Relaxed structures from a DFT study of these cases:
- Sn on In's site with added H near the interface of amorphous HfO2 on amorphous In3GaZn2O8
- Sn on In's site near the interface of amorphous HfO2 on amorphous In3GaZn2O8

They can include metastable forms and reference structures, such as a clean host or a free molecule. Learned potentials proposed many of the starting structures, and made any amorphous part.

A periodic cell (Ga10HHf40In29O160SnZn20), relaxed in r2SCAN:
261
Lattice="11 0 0 0 11 0 0 0 26.6804" pbc="T T T"
O 4.351 5.724 0.331
In 1.727 9.255 0.279
O 5.066 10.998 0.522
Ga 0.845 4.079 0.744
O 3.472 8.25 0.731
In 9.628 1.832 0.948
O 10.518 5.39 0.909
Zn 5.05 1.872 1.075
O 0.406 7.78 1.132
O 6.992 5.297 1.429
Zn 6.908 7.393 1.436
O 7.431 9.633 1.479
O 8.859 7.332 1.592
In 9.631 9.382 1.797
O 0.578 2.617 1.912
O 0.72 10.194 1.931
In 1.861 0.949 2.047
O 1.94 5.031 2.006
In 4.85 9.496 1.964
In 3.66 6.487 2.107
Zn 7.229 0.411 2.235
In 8.88 5.256 2.319
O 3.561 2.158 2.413
Ga 0.736 6.449 2.407
O 9.25 0.398 2.468
O 6.411 2.262 2.493
Zn 5.928 4.111 2.472
O 9.135 3.193 2.738
O 5.379 7.6 2.768
O 3.136 10.401 2.972
Zn 3.023 3.784 3.325
O 2.126 7.316 3.302
O 4.59 5.008 3.475
O 5.802 10.703 3.518
O 10.519 5.883 3.665
Zn 4.283 0.871 3.81
In 1.566 9.222 3.755
Zn 7.76 2.394 3.929
O 10.284 9.074 3.889
In 10.981 3.416 3.959
O 0.72 1.289 4.22
O 7.892 5.624 4.206
In 9.984 0.123 4.507
In 5.758 6.571 4.665
In 9.24 7.364 4.658
O 1.855 3.865 4.847
O 8.041 0.673 4.914
O 7.275 8.074 4.888
In 6.639 9.937 5.294
O 3.551 1.389 5.458
O 7.046 3.065 5.618
O 9.784 3.651 5.626
O 3.857 6.884 5.744
Ga 8.071 4.626 5.802
O 1.867 9.163 5.814
In 1.576 1.366 6.188
In 2.6 5.248 6.241
O 6.289 5.431 6.312
O 4.736 9.709 6.333
O 10.745 0.1 6.493
O 9.891 7.998 6.518
Ga 3.393 8.437 6.601
Zn 5.474 3.552 6.828
Ga 4.271 0.429 6.88
In 7.643 1.44 6.919
Zn 0.318 9.216 6.976
O 7.44 10.377 7.154
O 5.585 1.575 7.405
O 8.781 5.371 7.378
O 0.975 5.59 7.434
O 3.797 4.174 7.497
In 10.527 4.028 7.66
O 2.708 0.388 7.82
O 0.86 2.362 7.908
Ga 9.102 7.123 7.883
O 9.072 2.33 8.069
Zn 6.513 5.945 8.121
O 2.956 8.107 8.42
In 10.337 0.601 8.528
O 7.495 7.579 8.68
O 6.367 3.986 8.769
O 0.546 9.754 8.87
Zn 1.337 6.742 8.976
In 7.002 9.698 9.041
O 10.342 7.042 9.24
Zn 5.464 1.37 9.425
Zn 2.062 2.078 9.405
In 2.649 10.008 9.437
In 4.342 4.42 9.538
O 9.046 10.037 9.523
O 4.964 10.451 9.507
O 5.368 6.315 9.7
O 7.316 1.176 9.783
In 8.026 3.288 9.804
O 10.029 4.263 9.779
O 3.975 2.434 9.885
O 2.659 5.705 10.124
Ga 10.417 8.808 10.224
O 10.502 1.257 10.469
In 3.821 7.378 10.493
O 2.27 0.557 10.766
Ga 9.759 5.918 10.766
O 1.089 7.911 10.845
In 6.97 7.036 11
O 6.579 9.082 11.082
O 1.67 3.106 11.193
O 7.967 5.209 11.152
In 8.661 0.468 11.255
O 9.05 7.629 11.293
O 3.529 9.158 11.343
Ga 5.119 10.161 11.51
In 10.641 3.058 11.586
O 8.57 2.648 11.82
Zn 0.746 0.278 11.885
In 3.525 1.993 11.947
O 10.321 9.903 11.862
O 4.027 4.151 12.04
In 2.036 5 12.034
O 5.353 0.91 12.218
O 10.851 5.286 12.16
O 5.251 6.831 12.413
Sn 1.4 8.577 12.774
Zn 8.117 4.208 12.912
O 7.88 10.693 13.015
In 8.989 8.796 13.063
O 10.875 1.491 13.197
Ga 5.01 5.166 13.178
O 2.225 6.666 13.421
O 5.058 9.848 13.611
O 2.623 1.119 13.653
O 6.427 4.178 13.75
O 10.681 7.684 13.815
O 1.263 4.068 13.921
Zn 5.742 8.045 13.918
O 7.607 7.657 14.02
Hf 6.282 0.398 14.175
Hf 0.045 5.778 14.349
O 9.306 4.638 14.386
Zn 3.259 10.383 14.361
H 0.563 10.231 14.512
Hf 1.229 2.265 14.632
Zn 9.712 0.858 14.669
O 4.319 5.306 14.92
O 2.269 8.753 15.04
O 5.22 1.978 15.069
O 8.029 0.468 15.389
Hf 3.122 6.954 15.417
O 0.263 10.623 15.35
Zn 8.251 6.755 15.545
O 10.488 2.407 15.695
Hf 5.836 3.934 15.72
O 4.906 7.945 15.688
O 1.487 5.895 15.945
O 5.751 10.744 16.126
O 2.457 2.504 16.222
O 10.005 6.037 16.231
O 7.535 2.862 16.337
O 2.989 10.87 16.326
Hf 9.299 3.927 16.393
O 6.939 5.492 16.375
Hf 4.332 1.272 16.815
Hf 1.452 9.6 16.82
O 7.651 7.979 17.041
Hf 5.805 8.948 17.189
Hf 7.8 0.97 17.313
O 4.703 3.437 17.324
O 2.522 7.824 17.458
O 10.813 8.29 17.463
O 0.114 4.142 17.609
Hf 0.6 6.401 17.724
O 9.49 10.715 17.669
Hf 1.999 3.339 17.945
O 8.642 4.684 18.184
O 5.942 1.298 18.28
O 9.225 2.096 18.277
Hf 7.078 6.043 18.345
O 5.324 7.403 18.445
Hf 9.025 8.842 18.352
O 4.483 9.901 18.532
O 7.219 10.063 18.505
O 1.301 10.656 18.551
O 3.359 1.92 18.677
O 2.165 5.184 18.767
O 0.872 2.139 19.127
Hf 10.469 0.572 19.266
Hf 5.246 3.016 19.428
Hf 10.022 3.687 19.445
O 5.998 4.827 19.353
Hf 3.619 8.146 19.406
O 10.662 5.872 19.547
O 8.347 7.21 19.496
O 1.477 7.724 19.826
O 9.993 9.514 20.026
Hf 5.902 10.712 20.031
Hf 2.504 0.68 20.093
O 6.827 2.427 20.495
O 4.518 1.043 20.721
O 9.808 1.951 20.732
O 8.685 4.516 20.727
Hf 1.519 5.784 20.687
O 3.632 6.566 20.674
O 2.729 9.721 20.768
O 5.1 9.051 20.93
O 0.638 0.201 21.036
O 4.301 3.692 21.14
O 0.47 3.991 21.056
Hf 9.284 6.355 21.162
Hf 0.702 9.091 21.223
O 7.335 10.667 21.385
O 2.3 1.94 21.718
O 0.086 6.973 21.929
Hf 7.485 3.467 21.992
Hf 0.315 2.148 22.096
O 8.018 7.622 22.103
Hf 4.408 5.489 22.226
O 6.418 5.195 22.394
Hf 4.149 2.148 22.649
O 2.266 5.636 22.565
Hf 3.91 9.14 22.603
Hf 8.201 9.537 22.673
O 1.963 8.567 22.843
O 10.215 9.401 22.816
O 4.197 0.037 23.122
O 8.86 5.37 23.093
O 6.189 2.353 23.257
O 8.892 2.613 23.288
O 4.807 7.365 23.287
O 4.036 4.046 23.625
O 0.606 0.668 23.744
O 0.44 3.247 23.827
Hf 7.258 6.588 23.812
Hf 1.348 6.872 23.846
O 7.269 8.652 24.275
O 8.612 10.926 24.267
Hf 9.73 4.198 24.547
O 3.213 1.836 24.563
Hf 7.516 1.707 24.695
Hf 10.505 10.246 24.706
O 6.131 0.186 24.932
O 10.93 5.903 24.916
O 3.751 9.198 24.867
O 5.756 5.781 25.001
O 2.803 6.3 25.07
Hf 4.125 0.12 25.27
Hf 1.182 1.883 25.287
O 0.585 8.5 25.255
O 8.057 3.504 25.514
O 8.4 6.272 25.505
Hf 3.869 4.302 25.595
Hf 4.487 7.374 25.594
Hf 7.28 9.882 26.083
O 10.845 0.557 26.221
O 10.608 3.118 26.201
O 9.289 9.144 26.223
O 5.306 3.122 26.329
O 2.178 3.507 26.288
Zn 6.76 4.681 26.309
Hf 10.032 7.11 26.358
O 2.387 0.31 26.521
O 6.04 8.281 26.568
O 7.921 0.954 26.659

A periodic cell (Ga10HHf40In29O160SnZn20), relaxed in r2SCAN:
261
Lattice="11 0 0 0 11 0 0 0 26.6804" pbc="T T T"
O 4.353 5.741 0.322
In 1.732 9.252 0.273
O 5.077 0.006 0.528
O 3.482 8.258 0.732
Ga 0.842 4.076 0.75
O 10.519 5.392 0.918
In 9.636 1.822 0.96
Zn 5.083 1.877 1.079
O 0.415 7.779 1.131
O 7.004 5.292 1.435
Zn 6.915 7.391 1.433
O 7.436 9.65 1.485
O 8.863 7.337 1.597
In 9.635 9.384 1.809
O 0.586 2.604 1.921
O 0.721 10.197 1.93
In 1.886 0.942 2.002
O 1.948 5.036 2
In 4.868 9.496 1.968
In 3.671 6.493 2.109
Zn 7.232 0.401 2.295
In 8.888 5.256 2.335
O 3.573 2.158 2.407
Ga 0.743 6.449 2.41
O 9.246 0.398 2.503
O 6.415 2.252 2.541
Zn 5.943 4.105 2.479
O 9.137 3.189 2.766
O 5.393 7.597 2.774
O 3.142 10.402 2.964
Zn 3.027 3.786 3.307
O 2.133 7.322 3.302
O 4.602 5.007 3.479
O 5.805 10.684 3.559
O 10.523 5.894 3.671
Zn 4.288 0.872 3.804
In 1.573 9.228 3.757
O 10.293 9.072 3.91
Zn 7.767 2.397 3.983
In 10.983 3.393 3.979
O 7.899 5.607 4.235
O 0.683 1.278 4.266
In 9.965 0.102 4.551
In 5.778 6.563 4.676
In 9.256 7.356 4.68
O 1.86 3.881 4.824
O 7.296 8.075 4.892
O 8.027 0.66 4.979
In 6.651 9.921 5.35
O 3.515 1.364 5.446
O 7.068 3.062 5.686
O 9.798 3.651 5.653
O 3.865 6.874 5.745
O 1.875 9.16 5.826
Ga 8.086 4.631 5.85
In 1.549 1.297 6.212
In 2.618 5.229 6.23
O 6.322 5.472 6.362
O 4.746 9.688 6.358
O 10.72 0.046 6.556
O 9.915 7.95 6.552
Ga 3.397 8.416 6.618
Zn 5.5 3.56 6.845
Ga 4.25 0.413 6.852
In 7.627 1.404 7.001
Zn 0.332 9.175 7.003
O 7.463 10.328 7.237
O 5.56 1.542 7.414
O 8.808 5.337 7.436
O 3.821 4.17 7.493
O 1.005 5.55 7.452
In 10.553 3.997 7.685
O 2.705 0.337 7.818
O 0.857 2.31 7.93
Ga 9.137 7.086 7.934
O 9.097 2.291 8.104
Zn 6.499 6.01 8.179
O 2.967 8.073 8.434
In 10.347 0.557 8.602
O 7.558 7.579 8.749
O 6.382 4.003 8.762
O 0.539 9.694 8.922
Zn 1.418 6.67 8.988
In 7.026 9.664 9.132
O 10.379 7.009 9.293
Zn 5.405 1.298 9.434
Zn 2.101 2.051 9.383
In 2.663 9.947 9.445
In 4.382 4.427 9.535
O 4.874 10.391 9.624
O 7.276 1.118 9.695
In 8.042 3.326 9.763
O 10.041 4.231 9.803
O 5.411 6.328 9.798
O 9.08 10.005 9.776
O 3.986 2.445 9.888
O 2.721 5.643 10.156
Ga 10.497 8.757 10.318
O 10.443 1.182 10.559
O 2.298 0.52 10.716
In 3.855 7.321 10.69
Ga 9.8 5.907 10.798
O 1.209 7.735 10.824
O 6.457 9.017 11.093
O 1.625 3 11.161
O 8.019 5.256 11.179
In 7.042 7.061 11.201
In 8.533 0.556 11.276
O 9.191 7.699 11.415
O 3.377 9.106 11.579
Ga 5.045 10.128 11.605
In 10.596 3.01 11.662
O 8.471 2.68 11.772
Zn 0.817 0.389 11.916
In 3.526 1.966 11.948
In 2.029 4.845 12.024
O 4.027 4.08 12.085
O -0.001 9.629 12.121
O 5.362 0.91 12.215
O 10.855 5.183 12.168
O 5.221 6.81 12.47
Sn 1.412 8.245 12.745
Zn 8.034 4.208 12.919
O 7.872 10.63 12.948
O 10.743 1.425 13.205
Ga 4.935 5.151 13.232
O 2.431 6.529 13.295
In 9.175 8.786 13.277
O 2.538 0.978 13.524
O 5.146 9.854 13.63
O 6.362 4.162 13.785
O 10.858 7.413 13.775
O 7.632 7.463 13.827
O 1.23 3.88 13.896
Zn 5.822 8.047 13.948
Hf 6.347 0.451 14.161
Zn 3.348 10.41 14.337
O 9.2 4.599 14.4
Hf 0.037 5.521 14.37
O 2.241 8.78 14.545
Zn 9.822 0.353 14.701
Hf 1.111 2.009 14.724
H 9.576 9.604 14.826
O 4.288 5.328 14.985
O 5.184 1.965 15.089
O 8.053 0.709 15.293
Hf 3.117 6.987 15.348
O 0.606 0.027 15.494
Zn 8.232 6.693 15.477
O 10.445 2.483 15.711
O 4.878 7.997 15.652
Hf 5.782 3.937 15.763
O 1.517 5.842 15.875
O 5.905 10.78 16.14
O 2.464 2.36 16.218
O 10.004 5.992 16.212
O 3.175 10.675 16.296
O 7.437 2.908 16.445
Hf 9.249 3.896 16.42
O 6.897 5.511 16.373
Hf 4.328 1.231 16.828
Hf 1.397 9.75 16.757
O 7.649 7.995 16.967
O 2.48 7.858 17.234
Hf 5.808 8.966 17.17
Hf 7.776 0.979 17.256
O 4.604 3.46 17.339
O 10.811 8.322 17.377
O 0.134 4.165 17.61
Hf 0.625 6.428 17.639
O 9.471 10.739 17.612
Hf 2.029 3.348 17.884
O 9.22 2.124 18.249
O 8.64 4.719 18.206
O 5.931 1.31 18.285
Hf 7.076 6.056 18.33
Hf 9.033 8.854 18.291
O 5.317 7.424 18.421
O 4.503 9.932 18.525
O 7.224 10.058 18.505
O 1.302 10.69 18.512
O 3.355 1.908 18.674
O 2.188 5.208 18.723
O 0.886 2.168 19.102
Hf 10.463 0.613 19.219
O 5.991 4.838 19.33
Hf 5.233 3.03 19.424
Hf 10.048 3.72 19.422
Hf 3.648 8.186 19.408
O 10.687 5.922 19.507
O 8.348 7.245 19.463
O 1.525 7.765 19.753
O 10.019 9.532 19.961
Hf 5.911 10.74 20.015
Hf 2.496 0.714 20.101
O 6.823 2.444 20.488
Hf 1.536 5.812 20.63
O 4.516 1.062 20.726
O 9.811 1.981 20.702
O 8.709 4.543 20.727
O 3.651 6.595 20.661
O 2.723 9.757 20.759
O 5.081 9.062 20.904
O 0.622 0.229 21.006
O 0.483 4.022 21.035
O 4.299 3.71 21.136
Hf 9.297 6.389 21.121
Hf 0.704 9.114 21.181
O 7.32 10.673 21.393
O 2.296 1.96 21.728
O 0.104 7.015 21.878
Hf 7.499 3.484 21.973
Hf 0.305 2.178 22.08
O 8.024 7.636 22.087
Hf 4.41 5.508 22.219
O 6.425 5.207 22.387
O 2.267 5.657 22.529
Hf 4.156 2.166 22.648
Hf 3.907 9.159 22.598
Hf 8.203 9.546 22.671
O 1.964 8.588 22.825
O 10.22 9.425 22.789
O 4.202 0.053 23.124
O 8.883 5.397 23.085
O 6.2 2.368 23.249
O 8.91 2.627 23.27
O 4.807 7.386 23.275
O 4.04 4.065 23.623
O 0.605 0.687 23.73
O 0.444 3.267 23.822
Hf 7.279 6.593 23.8
Hf 1.357 6.883 23.819
O 7.285 8.655 24.278
O 8.621 10.932 24.264
Hf 9.732 4.222 24.542
O 3.221 1.852 24.568
Hf 7.531 1.718 24.68
Hf 10.516 10.256 24.691
O 6.141 0.2 24.935
O 10.945 5.92 24.911
O 3.755 9.213 24.864
O 5.771 5.803 24.996
O 2.813 6.316 25.048
O 0.592 8.512 25.245
Hf 4.135 0.134 25.27
Hf 1.179 1.901 25.272
O 8.053 3.52 25.489
O 8.415 6.267 25.504
Hf 3.867 4.313 25.594
Hf 4.498 7.388 25.586
Hf 7.292 9.898 26.089
O 10.856 0.564 26.211
O 10.604 3.123 26.204
O 9.299 9.153 26.227
O 5.306 3.146 26.348
O 2.176 3.518 26.287
Zn 6.766 4.695 26.305
Hf 10.042 7.118 26.357
O 2.396 0.314 26.522
O 6.048 8.295 26.574
O 7.936 0.97 26.652

A periodic cell (Ga10HHf40In29O160SnZn20, charge +1, net moment 1 μB), relaxed in r2SCAN:
261
Lattice="11 0 0 0 11 0 0 0 26.6804" pbc="T T T"
O 4.359 5.709 0.334
In 1.731 9.246 0.279
O 5.062 10.993 0.526
O 3.478 8.242 0.734
Ga 0.848 4.076 0.751
O 10.521 5.389 0.92
In 9.625 1.829 0.954
Zn 5.049 1.872 1.055
O 0.409 7.779 1.137
O 6.986 5.296 1.439
Zn 6.914 7.396 1.435
O 7.432 9.623 1.475
O 8.864 7.331 1.607
In 9.629 9.387 1.799
O 0.573 2.617 1.923
O 0.719 10.195 1.934
In 1.863 0.948 2.032
O 1.939 5.026 2.022
In 4.853 9.492 1.969
In 3.66 6.481 2.105
Zn 7.219 0.409 2.209
In 8.875 5.255 2.32
O 3.554 2.167 2.388
Ga 0.735 6.447 2.411
O 9.236 0.4 2.484
O 6.38 2.253 2.517
Zn 5.911 4.109 2.466
O 9.117 3.192 2.751
O 5.382 7.595 2.77
O 3.142 10.408 2.971
Zn 3.012 3.775 3.326
O 2.127 7.312 3.313
O 4.579 5.004 3.49
O 5.819 10.693 3.529
O 10.521 5.877 3.674
In 1.571 9.225 3.745
Zn 4.316 0.893 3.764
Zn 7.738 2.385 3.938
O 10.288 9.084 3.899
In 10.963 3.428 3.951
O 0.696 1.303 4.227
O 7.893 5.638 4.213
In 9.977 0.128 4.517
In 5.769 6.579 4.652
In 9.246 7.372 4.653
O 1.845 3.835 4.869
O 7.284 8.08 4.922
O 8.038 0.68 4.954
In 6.662 9.947 5.318
O 3.548 1.429 5.4
O 7.051 3.08 5.635
O 9.784 3.681 5.637
O 3.867 6.894 5.749
Ga 8.07 4.645 5.808
O 1.872 9.174 5.812
In 1.574 1.447 6.16
In 2.607 5.26 6.207
O 6.289 5.459 6.32
O 4.746 9.731 6.334
O 10.743 0.129 6.516
O 9.894 8.015 6.521
Ga 3.403 8.455 6.577
Ga 4.258 0.462 6.801
Zn 5.469 3.577 6.797
In 7.635 1.451 6.948
Zn 0.315 9.245 6.956
O 7.467 10.38 7.205
O 5.567 1.583 7.391
O 8.768 5.397 7.398
O 0.981 5.603 7.41
O 3.787 4.175 7.479
In 10.527 4.056 7.646
O 2.712 0.443 7.773
O 0.853 2.388 7.917
Ga 9.095 7.153 7.884
O 9.071 2.363 8.084
Zn 6.513 6.016 8.113
O 2.97 8.142 8.411
In 10.359 0.641 8.541
O 6.357 4.035 8.742
O 7.514 7.63 8.728
O 0.542 9.769 8.876
Zn 1.334 6.687 8.963
In 7.025 9.754 9.102
O 10.338 7.082 9.244
Zn 5.405 1.36 9.389
Zn 2.085 2.149 9.391
In 2.653 10.07 9.372
In 4.36 4.452 9.505
O 4.898 10.441 9.572
O 7.267 1.172 9.702
In 8.02 3.377 9.744
O 5.392 6.356 9.717
O 9.073 10.081 9.715
O 10.031 4.321 9.773
O 3.989 2.481 9.91
O 2.691 5.685 10.121
Ga 10.464 8.827 10.23
In 3.804 7.419 10.384
O 10.448 1.285 10.487
O 2.287 0.587 10.723
Ga 9.77 5.979 10.77
O 1.16 7.802 10.775
In 6.982 7.111 11.048
O 6.542 9.133 11.125
In 8.559 0.624 11.243
O 1.648 3.116 11.162
O 7.987 5.309 11.15
O 9.123 7.725 11.345
O 3.43 9.132 11.397
In 10.609 3.136 11.574
Ga 5.046 10.17 11.552
O 8.487 2.75 11.743
Zn 0.757 0.46 11.86
In 3.533 2.019 11.961
In 2.049 4.977 12.05
O 10.832 9.73 12.008
O 4.008 4.147 12.121
O 5.373 0.919 12.238
O 10.87 5.343 12.153
O 5.306 6.824 12.468
Sn 1.493 8.459 12.62
Zn 8.045 4.271 12.893
O 8.068 10.755 13.037
O 10.74 1.597 13.102
In 9.142 8.867 13.108
Ga 4.99 5.183 13.243
O 2.295 6.668 13.442
O 2.499 1.056 13.539
O 4.991 9.859 13.594
O 6.383 4.136 13.783
O 1.191 3.995 13.902
O 10.831 7.704 13.871
Zn 5.761 8.076 13.925
O 7.662 7.808 14.04
Hf 6.254 0.396 14.214
O 9.212 4.767 14.351
Hf 0.052 5.687 14.361
Zn 3.193 10.417 14.363
Zn 9.599 0.867 14.57
Hf 1.084 2.128 14.667
H 0.929 8.258 14.891
O 4.32 5.29 15.011
O 5.171 1.927 15.072
O 0.321 0.087 15.286
O 1.796 8.597 15.274
O 7.973 0.431 15.42
Zn 8.265 6.757 15.496
O 10.308 2.523 15.607
Hf 3.134 6.875 15.562
O 4.832 8.006 15.652
Hf 5.816 3.878 15.763
O 1.474 5.772 15.937
O 5.662 10.693 16.078
O 2.371 2.364 16.213
O 10.02 6.053 16.228
O 2.912 10.727 16.276
O 7.491 2.831 16.385
Hf 9.217 4.012 16.39
O 7.002 5.438 16.351
Hf 1.007 10.001 16.737
Hf 4.257 1.178 16.827
O 7.67 7.958 17.024
Hf 5.825 8.934 17.175
Hf 7.818 0.97 17.344
O 4.611 3.362 17.3
O 10.863 8.296 17.431
O 2.69 7.435 17.519
O 0.078 4.101 17.594
O 9.66 10.668 17.61
Hf 0.684 6.398 17.743
Hf 1.949 3.277 17.934
O 5.922 1.264 18.249
O 8.633 4.654 18.218
Hf 7.091 6.034 18.335
Hf 9.054 8.814 18.333
O 9.191 2.022 18.365
O 5.387 7.395 18.432
O 4.516 9.872 18.501
O 7.287 10.088 18.456
O 1.264 10.752 18.58
O 3.315 1.838 18.665
O 2.146 5.061 18.829
O 0.825 2.171 19.197
O 5.969 4.786 19.257
Hf 3.61 8.09 19.348
Hf 10.435 0.557 19.357
Hf 5.216 2.985 19.413
Hf 10.035 3.675 19.46
O 10.673 5.85 19.535
O 8.372 7.2 19.478
O 1.466 7.688 19.778
O 9.992 9.496 20.025
Hf 5.914 10.706 20.024
Hf 2.493 0.661 20.14
O 6.808 2.408 20.471
O 4.519 1.021 20.718
O 8.671 4.514 20.724
Hf 1.518 5.752 20.698
O 3.641 6.556 20.657
O 2.726 9.683 20.727
O 9.785 1.956 20.799
O 5.128 9.066 20.931
O 0.633 0.177 21.081
O 4.307 3.678 21.132
O 0.425 4.01 21.116
Hf 9.295 6.341 21.163
Hf 0.709 9.053 21.223
O 7.382 10.661 21.339
O 2.299 1.944 21.737
O 0.098 6.976 21.921
Hf 7.496 3.43 21.974
Hf 0.314 2.155 22.134
O 8.023 7.614 22.088
Hf 4.42 5.478 22.219
O 6.432 5.168 22.381
O 2.28 5.634 22.569
Hf 3.924 9.124 22.584
Hf 4.155 2.142 22.658
Hf 8.206 9.53 22.664
O 1.973 8.556 22.831
O 10.215 9.392 22.819
O 4.186 0.025 23.117
O 8.879 5.375 23.096
O 6.196 2.335 23.249
O 8.89 2.614 23.313
O 4.816 7.35 23.272
O 4.046 4.038 23.621
O 0.607 0.669 23.762
Hf 7.268 6.575 23.802
O 0.447 3.249 23.856
Hf 1.361 6.865 23.854
O 7.275 8.639 24.266
O 8.606 10.92 24.27
O 3.223 1.833 24.573
Hf 9.726 4.201 24.563
Hf 7.511 1.71 24.71
Hf 10.502 10.244 24.71
O 6.128 0.178 24.934
O 10.941 5.903 24.924
O 3.758 9.18 24.858
O 5.764 5.776 24.994
O 2.811 6.288 25.075
Hf 4.123 0.104 25.266
Hf 1.184 1.878 25.305
O 0.591 8.498 25.254
O 8.065 3.498 25.541
O 8.408 6.256 25.507
Hf 3.874 4.288 25.593
Hf 4.496 7.363 25.591
Hf 7.281 9.87 26.074
O 10.839 0.552 26.234
O 10.611 3.115 26.217
O 9.291 9.136 26.225
O 5.326 3.114 26.313
O 2.188 3.498 26.305
Zn 6.767 4.69 26.312
Hf 10.037 7.107 26.36
O 2.386 0.298 26.52
O 6.045 8.272 26.564
O 7.912 0.946 26.675
